Relaxed structures from a DFT study of Cu on Sn's site in free-standing monolayer 1T-SnS2

They can include metastable forms and reference structures, such as a clean host or a free molecule. Learned potentials proposed many of the starting structures, and made any amorphous part.

A slab (CuS72Sn35, charge +2, net moment 1 μB), relaxed in rev-vdW-DF2:
108
Lattice="22.0974 0 0 -11.0487 19.1369 0 0 0 19" pbc="T T F"
S 20.122 1.236 7.711
S 18.282 4.423 7.897
S 16.637 1.067 8.017
S 0.057 4.321 8.045
S 14.689 4.272 8.024
S 9.172 1.051 8.11
S 12.892 1.064 8.051
S 3.67 4.241 8.087
S 7.334 4.225 8.102
S 11.019 4.251 8.078
S 5.524 7.441 8.094
S 9.195 7.437 8.107
S -1.861 7.499 8.057
S 1.855 7.456 8.112
S 12.863 7.458 8.097
S 16.525 7.512 8.059
S 0.007 10.645 8.101
S 3.69 10.629 8.11
S 7.375 10.621 8.128
S 14.711 10.647 8.145
S -3.699 10.655 8.11
S -1.845 13.827 8.123
S 1.852 13.819 8.096
S 5.544 13.796 8.109
S 7.398 16.946 8.088
S -0.005 17.004 8.095
S 3.702 16.998 8.064
S 5.403 0.984 8.247
S 11.047 10.637 8.167
S -5.535 13.817 8.17
S 9.233 13.791 8.189
S 12.903 13.805 8.232
S -3.703 17.001 8.183
S -0.021 1.04 8.259
S -7.359 17.015 8.282
S 11.109 16.934 8.364
Sn 20.069 3.439 9.293
Sn 12.876 3.189 9.539
Sn 16.521 3.205 9.465
Sn 18.343 6.482 9.518
Sn 3.685 19.124 9.522
Sn 7.353 19.057 9.548
Sn 5.55 3.169 9.607
Sn 9.214 3.182 9.583
Sn 7.373 6.374 9.584
Sn 11.038 6.371 9.583
Sn 14.7 6.39 9.55
Sn -0.042 6.499 9.556
Sn 3.72 6.47 9.599
Sn -1.855 9.623 9.579
Sn 1.846 9.62 9.599
Sn 5.537 9.589 9.603
Sn 9.205 9.552 9.628
Sn 12.876 9.555 9.634
Sn 16.547 9.591 9.605
Sn 7.365 12.733 9.635
Sn -3.67 12.753 9.622
Sn 0.012 12.778 9.592
Sn 3.693 12.768 9.592
Sn -1.811 15.937 9.62
Sn 1.856 15.949 9.569
Sn 5.53 15.926 9.568
Sn 0.024 19.126 9.567
Sn 1.914 3.497 9.667
Sn 11.047 12.722 9.712
Sn 14.738 12.715 9.682
Sn -5.48 15.874 9.694
Sn 9.195 15.875 9.699
Sn -3.622 19.108 9.658
Sn 12.923 15.84 9.797
Sn -7.192 18.942 9.944
Cu 11.123 18.59 10.007
S 0.041 1.763 10.285
S 18.523 2.19 10.858
S 3.553 2.133 11.05
S 11.062 2.116 11.048
S 14.767 2.123 10.992
S -1.857 5.311 10.971
S 12.892 5.291 11.044
S 16.582 5.299 10.987
S 1.872 18.085 11.041
S 5.518 18.1 11.033
S 9.155 18.086 11.03
S 7.357 2.117 11.104
S 5.48 5.296 11.067
S 9.188 5.291 11.07
S -3.68 8.508 11.065
S -0.016 8.539 11.076
S 3.676 8.527 11.098
S 7.34 8.471 11.089
S 11.036 8.463 11.103
S 14.734 8.472 11.085
S 9.179 11.649 11.146
S -5.496 11.666 11.129
S -1.822 11.7 11.093
S 1.847 11.714 11.087
S 5.509 11.686 11.102
S -3.629 14.855 11.141
S 0.033 14.89 11.086
S 3.691 14.901 11.066
S 7.321 14.859 11.124
S -1.779 18.071 11.107
S 1.792 5.424 11.155
S 12.898 11.644 11.166
S -7.296 14.813 11.215
S 11.031 14.818 11.24
S -9.129 18.011 11.211
S -5.359 18.005 11.289

A slab (CuS128Sn63, charge +2, net moment 1 μB), relaxed in r2SCAN+rVV10:
192
Lattice="29.2413 0 0 -14.6207 25.3237 0 0 0 19" pbc="T T F"
S 27.293 1.242 7.759
S 25.465 4.391 7.934
S 21.902 4.242 8.045
S 9.102 1.039 8.123
S 12.785 1.051 8.094
S 16.454 1.056 8.083
S 20.125 1.06 8.071
S 23.835 1.062 8.056
S 3.625 4.213 8.099
S 7.274 4.192 8.102
S 10.944 4.208 8.094
S 14.609 4.217 8.088
S 18.264 4.225 8.077
S 0.044 4.31 8.081
S 1.832 7.41 8.136
S 5.475 7.391 8.097
S 9.123 7.374 8.092
S 12.781 7.378 8.094
S 16.434 7.386 8.094
S 20.082 7.402 8.083
S -1.85 7.453 8.084
S 23.713 7.461 8.067
S 10.958 10.543 8.109
S 14.611 10.546 8.113
S -3.671 10.585 8.107
S 0.002 10.575 8.12
S 3.654 10.563 8.123
S 7.307 10.552 8.107
S 18.262 10.553 8.11
S 21.909 10.577 8.105
S -5.49 13.725 8.114
S -1.826 13.73 8.115
S 1.834 13.727 8.121
S 5.487 13.72 8.121
S 9.14 13.71 8.124
S 12.792 13.708 8.136
S 16.441 13.709 8.137
S 20.093 13.714 8.123
S -7.311 16.872 8.125
S -3.651 16.884 8.113
S 0.009 16.888 8.113
S 3.666 16.885 8.117
S 7.32 16.875 8.126
S 10.975 16.864 8.149
S -5.48 20.043 8.129
S -1.821 20.049 8.109
S 1.84 20.049 8.105
S 5.499 20.045 8.109
S 9.158 20.023 8.128
S -3.659 23.206 8.116
S 0.007 23.212 8.096
S 3.669 23.213 8.089
S 7.335 23.207 8.091
S 10.996 23.16 8.114
S 5.36 0.976 8.241
S 14.626 16.873 8.178
S 18.275 16.861 8.154
S -9.137 20.024 8.161
S 12.815 20.012 8.196
S 16.469 20.014 8.221
S -7.325 23.199 8.182
S -0.006 1.045 8.313
S -10.956 23.21 8.264
S 14.673 23.128 8.353
Sn 27.232 3.419 9.318
Sn 20.083 3.17 9.534
Sn 23.706 3.187 9.481
Sn 21.892 6.357 9.537
Sn 25.508 6.451 9.523
Sn 3.658 25.32 9.548
Sn 7.303 25.311 9.535
Sn 5.504 3.145 9.584
Sn 9.149 3.157 9.572
Sn 12.796 3.16 9.559
Sn 16.442 3.163 9.551
Sn 7.32 6.333 9.558
Sn 10.966 6.324 9.558
Sn 14.612 6.325 9.559
Sn 18.256 6.332 9.554
Sn 3.691 6.435 9.59
Sn -0.048 6.471 9.569
Sn 5.499 9.537 9.581
Sn 9.141 9.494 9.57
Sn 12.788 9.486 9.573
Sn 16.435 9.489 9.575
Sn 20.08 9.506 9.573
Sn 23.719 9.55 9.572
Sn -1.853 9.577 9.576
Sn 1.829 9.567 9.599
Sn 10.964 12.649 9.592
Sn 14.614 12.643 9.599
Sn 18.265 12.65 9.595
Sn -3.666 12.698 9.581
Sn 0 12.705 9.588
Sn 3.663 12.694 9.591
Sn 7.317 12.671 9.588
Sn 21.916 12.674 9.586
Sn -5.476 15.827 9.585
Sn -1.82 15.845 9.581
Sn 1.836 15.847 9.586
Sn 5.489 15.836 9.591
Sn 9.138 15.813 9.602
Sn 12.791 15.798 9.625
Sn 16.446 15.793 9.629
Sn 20.108 15.802 9.604
Sn -7.284 18.956 9.603
Sn -3.636 18.986 9.582
Sn 0.014 18.999 9.577
Sn 3.664 18.999 9.579
Sn 7.313 18.984 9.589
Sn 10.96 18.951 9.628
Sn -5.446 22.132 9.607
Sn 9.136 22.128 9.572
Sn -1.806 22.153 9.574
Sn 1.839 22.159 9.565
Sn 5.486 22.154 9.564
Sn 10.951 25.243 9.568
Sn -7.247 25.288 9.64
Sn -3.626 25.31 9.576
Sn 0.013 25.319 9.558
Sn 1.887 3.485 9.67
Sn 14.623 18.942 9.687
Sn 18.296 18.923 9.651
Sn -9.086 22.065 9.66
Sn 12.781 22.077 9.685
Sn 16.484 22.038 9.755
Sn -10.789 25.118 9.908
Cu 14.696 24.765 9.991
S 0.045 1.776 10.309
S 25.697 2.176 10.859
S 3.52 2.108 11
S 10.959 2.102 11.034
S 14.623 2.105 11.022
S 18.289 2.109 11.011
S 21.966 2.115 10.981
S -1.844 5.289 10.967
S 5.437 5.259 11.026
S 9.111 5.259 11.028
S 12.778 5.261 11.026
S 16.443 5.264 11.022
S 20.107 5.269 11.008
S 23.764 5.278 10.97
S 7.292 8.421 11.033
S 10.948 8.417 11.033
S 14.608 8.42 11.037
S 18.269 8.425 11.034
S 21.923 8.438 11.029
S -3.669 8.472 11.035
S 1.837 17.951 11.05
S 0.017 21.11 11.041
S 3.666 21.115 11.037
S 7.312 21.115 11.043
S -1.805 24.268 11.038
S 1.842 24.274 11.024
S 5.495 24.281 11.016
S 9.128 24.291 11.026
S 12.746 24.271 11.014
S 7.288 2.1 11.065
S 1.78 5.397 11.139
S -0.023 8.496 11.06
S 3.653 8.476 11.067
S -5.487 11.622 11.052
S -1.834 11.639 11.056
S 1.826 11.637 11.066
S 5.482 11.614 11.057
S 9.126 11.585 11.05
S 12.781 11.578 11.055
S 16.442 11.582 11.058
S 20.1 11.596 11.054
S 10.953 14.745 11.075
S 14.616 14.737 11.087
S 18.284 14.745 11.078
S -7.299 14.764 11.062
S -3.648 14.784 11.054
S 0.005 14.792 11.056
S 3.658 14.786 11.06
S 7.305 14.766 11.063
S -9.103 17.899 11.087
S -5.458 17.926 11.061
S -1.812 17.945 11.05
S 5.485 17.946 11.055
S 9.123 17.921 11.076
S 12.776 17.896 11.115
S 16.465 17.889 11.124
S -7.258 21.062 11.097
S -3.624 21.096 11.058
S 10.927 21.074 11.097
S -5.43 24.257 11.079
S -10.893 21.026 11.156
S 14.615 21.035 11.193
S -12.702 24.195 11.164
S -8.977 24.192 11.241

A slab (CuS72Sn35, charge +1, net moment 2 μB), relaxed in rev-vdW-DF2:
108
Lattice="22.0974 0 0 -11.0487 19.1369 0 0 0 19" pbc="T T F"
S 1.029 1.18 7.819
S 21.069 1.18 7.819
S 9.185 1.046 8.033
S 12.911 1.046 8.032
S 3.614 4.207 8.028
S 7.34 4.229 8.011
S 11.048 4.24 8.009
S 14.757 4.229 8.009
S 18.483 4.207 8.027
S 0 4.453 8.02
S 5.505 7.433 8.033
S 9.201 7.441 8.021
S 12.896 7.441 8.021
S 16.592 7.434 8.031
S 5.41 0.988 8.127
S 16.687 0.988 8.125
S -1.84 7.49 8.067
S 1.84 7.49 8.068
S 0 10.645 8.076
S 3.689 10.65 8.063
S 7.366 10.641 8.059
S 14.731 10.642 8.059
S -3.689 10.65 8.063
S 11.049 10.651 8.064
S -5.539 13.833 8.081
S -1.846 13.828 8.076
S 1.846 13.828 8.076
S 5.539 13.833 8.08
S 9.213 13.851 8.108
S 12.884 13.851 8.108
S -3.703 17.006 8.101
S 0 17 8.064
S 3.703 17.006 8.099
S -7.368 17.072 8.161
S 7.369 17.071 8.16
S 11.049 17.085 8.223
Sn 5.492 3.182 9.493
Sn 9.2 3.189 9.497
Sn 12.897 3.189 9.496
Sn 16.605 3.182 9.491
Sn -1.734 3.253 9.521
Sn 1.734 3.253 9.522
Sn -3.668 6.388 9.522
Sn 3.668 6.389 9.524
Sn 7.358 6.371 9.497
Sn 11.049 6.373 9.493
Sn 14.739 6.371 9.495
Sn 5.528 9.568 9.538
Sn 9.209 9.562 9.529
Sn 12.889 9.562 9.528
Sn 16.569 9.568 9.537
Sn 0 19.132 9.524
Sn 0 6.462 9.581
Sn -1.853 9.594 9.56
Sn 1.853 9.595 9.56
Sn -3.687 12.754 9.559
Sn 0 12.762 9.558
Sn 3.687 12.754 9.559
Sn 7.379 12.755 9.57
Sn 11.049 12.762 9.586
Sn 14.719 12.755 9.57
Sn -5.515 15.906 9.593
Sn -1.837 15.94 9.565
Sn 1.837 15.94 9.564
Sn 5.515 15.906 9.591
Sn 9.235 15.964 9.619
Sn 12.863 15.964 9.62
Sn -3.656 19.13 9.561
Sn 3.656 19.13 9.559
Cu 11.049 19.074 9.658
Sn -7.232 19.007 9.838
Sn 7.232 19.007 9.836
S 0 2.073 10.965
S 3.585 2.127 10.964
S 7.341 2.129 10.995
S 11.049 2.128 10.983
S 14.757 2.129 10.994
S 18.512 2.127 10.962
S -1.843 5.324 11.033
S 1.843 5.324 11.034
S 5.507 5.293 10.982
S 9.2 5.302 10.978
S 12.898 5.302 10.977
S 16.591 5.293 10.98
S -3.693 8.502 11.027
S 3.692 8.502 11.028
S 7.364 8.481 11.003
S 11.049 8.48 11.001
S 14.733 8.481 11.002
S -5.53 11.691 11.039
S -1.845 11.704 11.049
S 1.845 11.704 11.049
S 5.53 11.691 11.039
S 9.206 11.673 11.046
S 12.891 11.673 11.046
S -1.824 18.081 11.038
S 1.824 18.081 11.037
S -9.295 18.176 10.988
S 9.294 18.176 10.987
S 0 8.544 11.062
S -7.368 14.893 11.076
S -3.671 14.869 11.061
S 0 14.885 11.051
S 3.671 14.869 11.06
S 7.367 14.893 11.075
S 11.048 14.866 11.115
S -5.415 18.015 11.181
S 5.415 18.016 11.179

A slab (CuS128Sn63, charge +1, net moment 2 μB), relaxed in r2SCAN+rVV10:
192
Lattice="29.2413 0 0 -14.6207 25.3237 0 0 0 19" pbc="T T F"
S 1.022 1.183 7.84
S 28.218 1.182 7.842
S 9.105 1.036 8.045
S 12.785 1.042 8.03
S 16.456 1.043 8.029
S 20.136 1.037 8.043
S 7.273 4.197 8.022
S 10.949 4.21 8.014
S 14.621 4.214 8.011
S 18.293 4.211 8.015
S 21.969 4.198 8.024
S 9.121 7.381 8.027
S 12.788 7.386 8.018
S 16.454 7.386 8.02
S 20.121 7.383 8.032
S 10.96 10.555 8.048
S 14.622 10.557 8.045
S 5.366 0.98 8.138
S 23.876 0.981 8.138
S 3.579 4.178 8.05
S 25.662 4.179 8.052
S 0 4.424 8.052
S -1.824 7.442 8.104
S 1.822 7.441 8.101
S 5.454 7.379 8.053
S 23.787 7.38 8.058
S -3.654 10.576 8.105
S -0.001 10.574 8.123
S 3.652 10.575 8.098
S 7.299 10.554 8.067
S 18.283 10.556 8.054
S 21.943 10.556 8.076
S -5.483 13.727 8.11
S -1.829 13.727 8.125
S 1.826 13.727 8.12
S 5.482 13.727 8.099
S 9.137 13.724 8.083
S 12.794 13.728 8.079
S 16.45 13.728 8.083
S 20.106 13.724 8.093
S -7.314 16.885 8.113
S -3.657 16.883 8.12
S -0.002 16.883 8.12
S 3.655 16.884 8.111
S 7.315 16.885 8.102
S 10.972 16.896 8.107
S 14.622 16.905 8.118
S 18.271 16.895 8.114
S -9.15 20.048 8.12
S -5.49 20.043 8.112
S -1.831 20.04 8.104
S 1.829 20.04 8.1
S 5.489 20.044 8.103
S 9.151 20.049 8.112
S 12.801 20.077 8.144
S 16.442 20.076 8.147
S -7.333 23.202 8.124
S -3.667 23.197 8.078
S -0.001 23.199 8.066
S 3.666 23.198 8.073
S 7.334 23.204 8.119
S -10.967 23.263 8.179
S 10.968 23.265 8.177
S 14.621 23.286 8.238
Sn 14.621 -0.002 9.506
Sn -1.72 3.234 9.531
Sn 1.72 3.234 9.53
Sn 5.447 3.159 9.488
Sn 9.126 3.164 9.487
Sn 12.79 3.164 9.48
Sn 16.451 3.164 9.479
Sn 20.116 3.164 9.487
Sn 23.794 3.159 9.49
Sn -3.638 6.346 9.534
Sn 3.638 6.346 9.53
Sn 7.298 6.325 9.49
Sn 10.96 6.327 9.479
Sn 14.621 6.327 9.478
Sn 18.281 6.327 9.481
Sn 21.943 6.324 9.495
Sn -5.482 9.502 9.549
Sn 5.482 9.502 9.541
Sn 9.136 9.491 9.51
Sn 12.792 9.491 9.5
Sn 16.449 9.491 9.502
Sn 20.106 9.491 9.517
Sn 10.967 12.656 9.534
Sn 14.621 12.656 9.533
Sn 18.274 12.656 9.542
Sn -1.824 22.156 9.55
Sn 1.825 22.156 9.547
Sn -3.647 25.32 9.514
Sn 3.647 25.32 9.512
Sn 0 6.423 9.594
Sn -1.839 9.534 9.585
Sn 1.839 9.534 9.582
Sn -3.663 12.676 9.585
Sn 0 12.68 9.592
Sn 3.663 12.676 9.577
Sn 7.314 12.662 9.551
Sn 21.927 12.662 9.562
Sn -5.486 15.827 9.585
Sn -1.829 15.833 9.591
Sn 1.829 15.833 9.586
Sn 5.486 15.827 9.573
Sn 9.144 15.824 9.564
Sn 12.796 15.824 9.567
Sn 16.445 15.824 9.571
Sn 20.097 15.824 9.575
Sn -7.307 18.977 9.583
Sn -3.654 18.989 9.581
Sn 0 18.993 9.577
Sn 3.654 18.989 9.573
Sn 7.307 18.977 9.573
Sn 10.977 18.99 9.59
Sn 14.621 19 9.61
Sn 18.264 18.99 9.596
Sn -9.123 22.111 9.601
Sn -5.472 22.147 9.573
Sn 5.472 22.147 9.566
Sn 9.123 22.111 9.596
Sn 12.819 22.177 9.623
Sn 16.422 22.177 9.624
Sn -7.28 25.314 9.557
Sn 7.28 25.315 9.555
Cu 14.621 25.268 9.653
Sn -10.828 25.191 9.824
Sn 10.828 25.191 9.824
S 3.556 2.106 10.937
S 25.686 2.105 10.938
S 9.123 5.263 10.948
S 12.788 5.268 10.942
S 16.453 5.267 10.943
S 0 2.065 10.955
S 7.278 2.113 10.97
S 10.953 2.115 10.954
S 14.621 2.115 10.95
S 18.288 2.114 10.953
S 21.963 2.111 10.97
S 23.78 5.25 10.965
S -1.827 5.288 11.026
S 1.829 5.289 11.025
S 5.462 5.251 10.961
S 20.118 5.262 10.951
S -3.665 8.437 11.025
S 3.667 8.438 11.02
S 7.309 8.417 10.976
S 10.963 8.421 10.96
S 14.62 8.423 10.958
S 18.277 8.42 10.965
S 21.932 8.416 10.983
S -5.494 11.6 11.033
S 5.495 11.601 11.023
S 9.142 11.588 10.996
S 12.793 11.586 10.988
S 16.446 11.586 10.992
S 20.098 11.587 11.006
S -7.319 14.768 11.04
S 3.664 14.778 11.048
S 7.319 14.768 11.029
S 10.968 14.759 11.021
S 14.619 14.756 11.024
S 18.271 14.759 11.029
S -9.142 17.94 11.049
S 1.83 17.946 11.048
S 5.484 17.937 11.041
S 9.141 17.939 11.04
S -3.647 21.111 11.036
S 0.001 21.117 11.026
S 3.649 21.11 11.03
S 7.294 21.088 11.047
S -5.461 24.279 11.016
S -1.823 24.283 10.989
S 1.825 24.282 10.987
S 5.461 24.277 11.011
S -12.871 24.374 10.968
S 12.87 24.374 10.968
S 0.001 8.483 11.064
S -1.835 11.623 11.058
S 1.838 11.623 11.054
S -3.661 14.778 11.056
S 0.002 14.783 11.06
S -5.483 17.938 11.052
S -1.827 17.947 11.052
S 12.791 17.931 11.056
S 16.447 17.931 11.06
S -10.967 21.121 11.07
S -7.295 21.09 11.055
S 10.965 21.12 11.065
S 14.62 21.101 11.107
S -9.029 24.214 11.16
S 9.028 24.212 11.158

A slab (CuS72Sn35, net moment 1 μB), relaxed in r2SCAN+rVV10:
108
Lattice="21.931 0 0 -10.9655 18.9928 0 0 0 19" pbc="T T F"
S 10.966 16.701 7.855
S 9.111 1.044 8.015
S 12.821 1.044 8.015
S 1.028 1.178 8.001
S 20.901 1.178 8.002
S 7.268 4.189 8.017
S 10.966 4.197 8.002
S 14.663 4.189 8.018
S 5.454 7.36 8.027
S 9.126 7.357 8.001
S 12.806 7.357 8.001
S 16.477 7.36 8.027
S 7.296 10.52 8.002
S 10.966 10.52 7.99
S 14.635 10.52 8.003
S -3.656 10.566 8.022
S 0 10.572 8.045
S 3.657 10.566 8.022
S -5.481 13.719 7.994
S -1.827 13.73 8.022
S 1.827 13.73 8.022
S 5.481 13.719 7.994
S 9.109 13.665 7.971
S 12.823 13.665 7.971
S -3.672 16.891 8.043
S 0 16.883 8.023
S 3.672 16.891 8.043
S -7.292 16.967 8.045
S 7.292 16.967 8.045
S 5.352 1.003 8.114
S 16.579 1.004 8.114
S 3.558 4.173 8.084
S 18.373 4.174 8.084
S 0 4.431 8.092
S -1.821 7.441 8.071
S 1.821 7.441 8.071
Sn 10.966 12.663 9.436
Sn 9.222 15.862 9.369
Sn 12.709 15.862 9.369
Sn 5.429 3.157 9.499
Sn 9.123 3.159 9.47
Sn 12.808 3.159 9.47
Sn 16.502 3.157 9.499
Sn 7.297 6.316 9.474
Sn 10.966 6.317 9.458
Sn 14.634 6.317 9.475
Sn -3.636 6.351 9.518
Sn 3.636 6.351 9.518
Sn -1.841 9.535 9.516
Sn 1.841 9.535 9.516
Sn 5.489 9.499 9.485
Sn 9.139 9.484 9.461
Sn 12.792 9.484 9.461
Sn 16.442 9.499 9.485
Sn -3.668 12.667 9.477
Sn 0 12.677 9.492
Sn 3.668 12.667 9.477
Sn 7.336 12.659 9.461
Sn 14.595 12.659 9.461
Sn -5.502 15.784 9.481
Sn -1.832 15.825 9.494
Sn 1.833 15.825 9.494
Sn 5.503 15.784 9.481
Sn -3.652 18.983 9.51
Sn 0 18.987 9.477
Sn 3.653 18.983 9.51
Sn -1.7 3.243 9.618
Sn 1.7 3.243 9.617
Sn 0 6.43 9.592
Cu 0 0.082 9.827
Sn -7.224 18.852 9.77
Sn 7.225 18.852 9.77
S 7.287 2.099 10.95
S 10.965 2.102 10.929
S 14.644 2.099 10.95
S 9.134 5.256 10.931
S 12.797 5.256 10.931
S 7.315 8.422 10.938
S 10.966 8.414 10.924
S 14.616 8.423 10.938
S -5.505 11.623 10.936
S 5.505 11.623 10.936
S 9.152 11.585 10.923
S 12.779 11.585 10.923
S 10.966 14.748 10.908
S -7.36 14.795 10.894
S 7.36 14.795 10.894
S -9.237 17.966 10.874
S 9.238 17.966 10.875
S 3.571 2.082 10.958
S 18.361 2.082 10.958
S 5.474 5.261 10.958
S 16.457 5.262 10.958
S -1.857 5.364 11.042
S 1.857 5.364 11.042
S -3.679 8.477 10.974
S 0 8.524 11.017
S 3.679 8.477 10.974
S -1.838 11.641 10.965
S 1.839 11.641 10.965
S -3.663 14.765 10.951
S 0 14.784 10.961
S 3.664 14.765 10.951
S -1.818 17.939 10.959
S 1.818 17.939 10.959
S 0 2.286 11.145
S -5.395 17.862 11.076
S 5.396 17.862 11.076

A slab (CuS72Sn35, net moment 1 μB), relaxed in rev-vdW-DF2:
108
Lattice="22.0974 0 0 -11.0487 19.1369 0 0 0 19" pbc="T T F"
S 9.203 13.806 7.949
S 5.475 1.067 8.023
S 9.191 1.056 8.016
S 12.904 1.057 8.012
S 16.622 1.068 8.015
S 7.343 4.241 8.021
S 11.048 4.242 8.004
S 14.753 4.242 8.016
S 5.503 7.426 8.026
S 9.199 7.428 8
S 12.898 7.429 7.999
S 16.595 7.427 8.024
S -3.676 10.633 8.03
S 0 10.633 8.042
S 3.676 10.632 8.028
S 7.355 10.622 7.995
S 11.049 10.615 7.977
S 14.742 10.623 7.997
S -5.523 13.824 8.007
S -1.842 13.827 8.029
S 1.84 13.826 8.026
S 5.522 13.823 8.001
S 12.896 13.807 7.951
S -7.36 17.03 7.983
S -3.69 17.017 8.022
S -0.001 17.011 8.026
S 3.688 17.017 8.015
S 7.361 17.03 7.977
S 11.049 17.043 7.954
S 3.632 4.216 8.065
S 18.467 4.216 8.06
S 0.001 4.265 8.089
S -1.832 7.441 8.057
S 1.833 7.44 8.057
S 1.651 0.995 8.17
S 20.448 0.995 8.167
Sn 11.049 12.757 9.44
Sn 9.247 15.965 9.396
Sn 12.85 15.965 9.399
Cu 0 0 9.5
Sn 3.631 0 9.503
Sn 7.34 0 9.504
Sn 11.049 0 9.5
Sn 14.757 0 9.497
Sn 18.466 0 9.497
Sn 5.5 3.183 9.521
Sn 9.2 3.185 9.491
Sn 12.898 3.185 9.488
Sn 16.597 3.183 9.514
Sn -3.67 6.371 9.53
Sn 3.671 6.371 9.533
Sn 7.359 6.372 9.496
Sn 11.049 6.373 9.482
Sn 14.738 6.372 9.493
Sn -5.524 9.568 9.501
Sn -1.843 9.573 9.53
Sn 1.842 9.573 9.528
Sn 5.524 9.568 9.499
Sn 9.206 9.564 9.471
Sn 12.891 9.564 9.471
Sn -3.69 12.765 9.508
Sn 0 12.764 9.518
Sn 3.69 12.765 9.504
Sn 7.378 12.765 9.467
Sn 14.719 12.765 9.471
Sn -5.548 15.953 9.486
Sn -1.849 15.952 9.512
Sn 1.849 15.952 9.509
Sn 5.548 15.953 9.479
Sn -1.801 3.172 9.601
Sn 1.801 3.172 9.604
Sn 0 6.38 9.56
S -9.399 18.142 10.834
S 9.397 18.142 10.831
S 9.216 11.696 10.942
S 12.88 11.696 10.944
S -7.418 14.921 10.94
S 7.417 14.921 10.935
S 11.047 14.872 10.912
S -0.001 2.094 11.047
S 3.687 2.107 11.024
S 7.36 2.12 10.985
S 11.05 2.126 10.974
S 14.738 2.119 10.979
S 18.409 2.107 11.017
S -1.847 5.33 11.049
S 5.527 5.314 10.999
S 9.208 5.311 10.973
S 12.89 5.31 10.971
S 16.571 5.312 10.994
S -3.694 8.514 11.004
S 0 8.522 11.023
S 3.694 8.515 11.004
S 7.373 8.505 10.971
S 11.049 8.503 10.958
S 14.725 8.504 10.971
S -5.546 11.71 10.977
S -1.849 11.708 11.002
S 1.85 11.709 11
S 5.546 11.711 10.973
S -3.704 14.894 10.985
S 0.001 14.895 10.996
S 3.705 14.895 10.979
S -5.573 18.069 10.985
S -1.855 18.08 10.988
S 1.857 18.08 10.984
S 5.573 18.069 10.977
S 1.846 5.331 11.051
